Relaxed structures: I41md NbAs(101) on P42/nmc ZrO2(101)

2 cells of NbAs(101) on 2 of ZrO2(101), with [010] along [010]; the film is strained by +4.1% and +3.5% in the plane and −2.9% along its normal. The learned potential PET-MAD placed the film on the substrate, for up to three pairs of terminations. DFT then relaxed up to 6 Å on each side of the interface, with the rest of the substrate held and the rest of the film rigid, and the same atoms of each slab alone.

The interface (16 As, 16 Nb, 56 O and 28 Zr atoms), relaxed in r2SCAN+rVV10:
116
Lattice="3.5958 0 0 0 12.6463 0 0 0 48" pbc="T T F"
O 1.778 5.756 7.387
O 1.778 12.079 7.387
O 0.002 2.259 7.602
O 0.002 8.582 7.602
Zr 1.793 1.315 8.216
Zr 1.793 7.638 8.216
Zr 0.019 4.576 8.333
Zr 0.019 10.899 8.333
O 1.805 3.701 8.905
O 1.805 10.024 8.905
O 3.587 0.112 9.164
O 3.587 6.435 9.164
O 1.793 1.536 10.3
O 1.793 7.86 10.3
O 0.005 4.298 10.568
O 0.005 10.621 10.568
Zr 0.002 0.289 11.215
Zr 1.799 3.415 11.161
Zr 0.002 6.612 11.215
Zr 1.799 9.738 11.161
O 1.799 5.743 11.787
O 1.799 12.066 11.787
O 3.595 2.171 12.067
O 3.595 8.494 12.067
O 1.798 3.611 13.25
O 1.798 9.934 13.25
O 0 0.022 13.545
O 0 6.346 13.545
Zr 0 2.328 14.137
Zr 1.798 5.489 14.137
Zr 0 8.651 14.137
Zr 1.798 11.812 14.137
O 1.798 1.471 14.729
O 1.798 7.795 14.729
O 0 4.206 15.024
O 0 10.53 15.024
O 1.798 5.655 16.208
O 1.798 11.978 16.208
O 0 2.067 16.503
O 0 8.39 16.503
Zr 1.798 1.211 17.095
Zr 0 4.372 17.095
Zr 1.798 7.534 17.095
Zr 0 10.696 17.095
O 1.798 3.516 17.687
O 1.798 9.839 17.687
O 0 6.251 17.982
O 0 12.574 17.982
O 1.798 1.377 19.166
O 1.798 7.7 19.166
O 0 4.112 19.461
O 0 10.435 19.461
Zr 0 0.094 20.053
Zr 1.798 3.256 20.053
Zr 0 6.417 20.053
Zr 1.798 9.579 20.053
O 1.798 5.561 20.645
O 1.798 11.884 20.645
O 0 1.973 20.94
O 0 8.296 20.94
O 1.747 3.436 22.121
O 1.851 9.758 22.121
O 0.027 6.138 22.423
O 3.569 12.461 22.423
Zr 3.5 2.113 22.996
Zr 1.827 5.31 23.026
Zr 0.094 8.436 22.996
Zr 1.768 11.633 23.025
O 1.702 1.282 23.576
O 1.893 7.604 23.576
O 3.456 3.98 23.925
O 0.141 10.303 23.925
O 1.621 5.51 25.089
O 1.977 11.835 25.087
O 3.445 1.715 25.364
O 0.15 8.037 25.364
Zr 3.354 4.103 25.948
Zr 0.24 10.427 25.948
Zr 1.611 1.023 26.023
Zr 1.984 7.346 26.023
O 1.566 3.245 26.401
O 2.028 9.567 26.396
O 3.042 5.788 27.141
O 0.558 12.111 27.139
As 2.621 1.637 28.68
As 0.983 7.968 28.679
Nb 2.786 6.088 29.146
Nb 0.817 12.4 29.146
Nb 0.845 2.988 30.03
Nb 2.76 9.316 30.032
As 0.955 5.481 30.956
As 2.648 11.805 30.96
As 2.672 2.557 31.88
As 0.933 8.879 31.881
Nb 0.875 0.627 32.325
Nb 2.729 6.949 32.324
Nb 0.894 4.025 33.17
Nb 2.712 10.347 33.172
As 2.701 0.14 34.207
As 0.903 6.463 34.207
As 2.702 3.556 35.066
As 0.904 9.879 35.066
Nb 0.903 1.629 35.532
Nb 2.701 7.953 35.532
Nb 0.906 4.974 36.41
Nb 2.704 11.297 36.41
As 2.699 1.136 37.367
As 0.901 7.459 37.367
As 2.704 4.5 38.362
As 0.906 10.823 38.362
Nb 0.905 2.507 38.796
Nb 2.702 8.83 38.796
Nb 0.907 6.099 39.444
Nb 2.705 12.422 39.444
As 2.686 1.944 40.69
As 0.888 8.267 40.69

The strained slab of I41md NbAs(101) alone (16 As and 16 Nb atoms), relaxed in r2SCAN+rVV10:
32
Lattice="3.5958 0 0 0 12.6463 0 0 0 25.6" pbc="T T F"
As 2.706 1.834 6.569
As 0.908 8.142 6.586
Nb 0.908 0.225 7.532
Nb 2.706 6.525 7.533
Nb 0.908 2.841 8.226
Nb 2.706 9.161 8.224
As 0.908 5.428 9.113
As 2.706 11.752 9.105
As 2.706 2.532 10.103
As 0.908 8.854 10.102
Nb 0.908 0.599 10.486
Nb 2.706 6.923 10.487
Nb 0.909 4.013 11.366
Nb 2.707 10.337 11.363
As 2.705 0.127 12.395
As 0.907 6.45 12.395
As 2.707 3.543 13.253
As 0.909 9.866 13.253
Nb 0.908 1.617 13.72
Nb 2.706 7.94 13.72
Nb 0.911 4.961 14.598
Nb 2.709 11.285 14.598
As 2.703 1.124 15.555
As 0.905 7.447 15.555
As 2.709 4.487 16.549
As 0.911 10.81 16.549
Nb 0.909 2.494 16.984
Nb 2.707 8.817 16.984
Nb 0.912 6.087 17.632
Nb 2.71 12.41 17.632
As 2.691 1.931 18.878
As 0.893 8.254 18.878

The interface (16 As, 16 Nb, 56 O and 28 Zr atoms), relaxed in r2SCAN+rVV10:
116
Lattice="3.5958 0 0 0 12.6463 0 0 0 46.08" pbc="T T F"
O 1.778 5.756 6.79
O 1.778 12.079 6.79
O 0.002 2.259 7.005
O 0.002 8.582 7.005
Zr 1.793 1.315 7.619
Zr 1.793 7.638 7.619
Zr 0.019 4.576 7.736
Zr 0.019 10.899 7.736
O 1.805 3.701 8.308
O 1.805 10.024 8.308
O 3.587 0.112 8.567
O 3.587 6.435 8.567
O 1.793 1.536 9.704
O 1.793 7.86 9.704
O 0.005 4.298 9.972
O 0.005 10.621 9.972
Zr 0.002 0.289 10.618
Zr 1.799 3.415 10.564
Zr 0.002 6.612 10.618
Zr 1.799 9.738 10.564
O 1.799 5.743 11.191
O 1.799 12.066 11.191
O 3.595 2.171 11.47
O 3.595 8.494 11.47
O 1.798 3.611 12.654
O 1.798 9.934 12.654
O 0 0.022 12.948
O 0 6.346 12.948
Zr 0 2.328 13.54
Zr 1.798 5.489 13.54
Zr 0 8.651 13.54
Zr 1.798 11.812 13.54
O 1.798 1.471 14.132
O 1.798 7.795 14.132
O 0 4.206 14.427
O 0 10.53 14.427
O 1.798 5.655 15.611
O 1.798 11.978 15.611
O 0 2.067 15.906
O 0 8.39 15.906
Zr 1.798 1.211 16.498
Zr 0 4.372 16.498
Zr 1.798 7.534 16.498
Zr 0 10.696 16.498
O 1.798 3.516 17.09
O 1.798 9.839 17.09
O 0 6.251 17.385
O 0 12.574 17.385
O 1.798 1.377 18.569
O 1.798 7.7 18.569
O 0 4.112 18.864
O 0 10.435 18.864
Zr 0 0.094 19.456
Zr 1.798 3.256 19.456
Zr 0 6.417 19.456
Zr 1.798 9.579 19.456
O 1.798 5.561 20.048
O 1.798 11.884 20.048
O 0 1.973 20.343
O 0 8.296 20.343
O 1.763 3.437 21.525
O 1.832 9.76 21.525
O 0.07 6.129 21.821
O 3.526 12.452 21.821
Zr 3.418 2.118 22.41
Zr 1.878 5.311 22.416
Zr 0.177 8.441 22.41
Zr 1.718 11.634 22.416
O 1.627 1.274 22.968
O 1.969 7.597 22.968
O 3.453 3.976 23.359
O 0.142 10.299 23.359
O 1.698 5.51 24.482
O 1.898 11.833 24.483
O 3.317 1.705 24.736
O 0.278 8.028 24.736
Zr 1.469 1.003 25.411
Zr 3.181 4.103 25.389
Zr 2.126 7.326 25.412
Zr 0.413 10.427 25.389
O 1.421 3.237 25.879
O 2.173 9.56 25.879
O 2.926 5.736 26.639
O 0.667 12.059 26.638
As 2.728 1.496 27.836
As 0.865 7.819 27.835
Nb 2.712 6.193 28.848
Nb 0.88 12.516 28.848
As 0.928 4.226 28.88
As 2.665 10.55 28.879
Nb 2.704 2.788 29.991
Nb 0.888 9.111 29.991
As 2.698 0.28 30.915
As 0.893 6.603 30.915
As 0.907 3.207 31.901
As 2.684 9.53 31.901
Nb 2.697 5.152 32.285
Nb 0.894 11.475 32.286
Nb 2.695 1.737 33.163
Nb 0.897 8.06 33.163
As 0.895 5.597 34.194
As 2.693 11.921 34.194
As 0.897 2.116 35.058
As 2.695 8.44 35.058
Nb 2.696 4.063 35.434
Nb 0.898 10.387 35.434
Nb 2.695 0.756 36.452
Nb 0.897 7.079 36.452
As 0.898 4.548 37.214
As 2.696 10.872 37.214
As 0.898 1.248 38.477
As 2.696 7.571 38.477
Nb 2.696 3.379 38.671
Nb 0.898 9.702 38.671
Nb 0.894 5.688 39.36
Nb 2.692 12.011 39.36

The strained slab of I41md NbAs(101) alone (16 As and 16 Nb atoms), relaxed in r2SCAN+rVV10:
32
Lattice="3.5958 0 0 0 12.6463 0 0 0 25.6" pbc="T T F"
As 2.69 1.327 7.058
As 0.892 7.65 7.058
As 0.892 4.285 7.838
As 2.69 10.608 7.838
Nb 2.691 6.177 8.319
Nb 0.892 12.5 8.319
Nb 2.69 2.841 9.072
Nb 0.892 9.164 9.072
As 2.69 0.372 10.211
As 0.892 6.696 10.211
As 0.893 3.279 11.042
As 2.691 9.602 11.042
Nb 2.69 5.218 11.527
Nb 0.892 11.541 11.527
Nb 2.691 1.846 12.387
Nb 0.893 8.169 12.387
As 0.891 5.707 13.419
As 2.689 12.03 13.419
As 0.892 2.226 14.282
As 2.69 8.549 14.282
Nb 2.691 4.173 14.658
Nb 0.893 10.496 14.658
Nb 2.691 0.865 15.677
Nb 0.893 7.188 15.677
As 0.893 4.658 16.439
As 2.691 10.981 16.439
As 0.894 1.357 17.702
As 2.692 7.68 17.702
Nb 2.692 3.489 17.895
Nb 0.894 9.812 17.895
Nb 0.89 5.797 18.584
Nb 2.687 12.12 18.584
